Relaxed crystal structures

Pr2Pt6Ga (C2/m), relaxed in r2SCAN:
{"group": "C2/m", "cell": {"a": 9.786, "b": 5.677, "c": 6.313, "beta": 103.96}, "sites": [["Pr", "4i", 0.3567, 0, 0.1466], ["Pt", "4i", 0.1183, 0, 0.6876], ["Pt", "8j", 0.1358, 0.2573, 0.3136], ["Ga", "2a", 0, 0, 0]]}

Zr4PdGa (I422), relaxed in r2SCAN:
{"group": "I422", "cell": {"a": 6.762, "c": 5.306}, "sites": [["Zr", "8j", 0.1556, 0.6556, 0.25], ["Pd", "2a", 0, 0, 0], ["Ga", "2b", 0, 0, 0.5]]}

Nb6IrGa (Pm-3), relaxed in r2SCAN:
{"group": "Pm-3", "cell": {"a": 5.152}, "sites": [["Nb", "6f", 0.2455, 0, 0.5], ["Ir", "1a", 0, 0, 0], ["Ga", "1b", 0.5, 0.5, 0.5]]}

Nb6IrGa (Pm-3), relaxed in revTPSS:
{"group": "Pm-3", "cell": {"a": 5.126}, "sites": [["Nb", "6f", 0.2457, 0, 0.5], ["Ir", "1a", 0, 0, 0], ["Ga", "1b", 0.5, 0.5, 0.5]]}

ZrCuGa2 (P4/mmm), relaxed in r2SCAN:
{"group": "P4/mmm", "cell": {"a": 4.025, "c": 3.948}, "sites": [["Zr", "1a", 0, 0, 0], ["Cu", "1c", 0.5, 0.5, 0], ["Ga", "2e", 0, 0.5, 0.5]]}

CeRuGa2 (P21/m), relaxed in r2SCAN:
{"group": "P2_1/m", "cell": {"a": 4.352, "b": 7.079, "c": 4.975, "beta": 105.67}, "sites": [["Ce", "2e", 0.0398, 0.25, 0.1617], ["Ru", "2e", 0.8711, 0.25, 0.5953], ["Ga", "4f", 0.4057, 0.0566, 0.7246]]}

YCuGa (Pnma), relaxed in r2SCAN:
{"group": "Pnma", "cell": {"a": 7.035, "b": 4.332, "c": 7.403}, "sites": [["Y", "4c", 0.0057, 0.25, 0.2144], ["Cu", "4c", 0.2972, 0.25, 0.9172], ["Ga", "4c", 0.2002, 0.25, 0.5861]]}
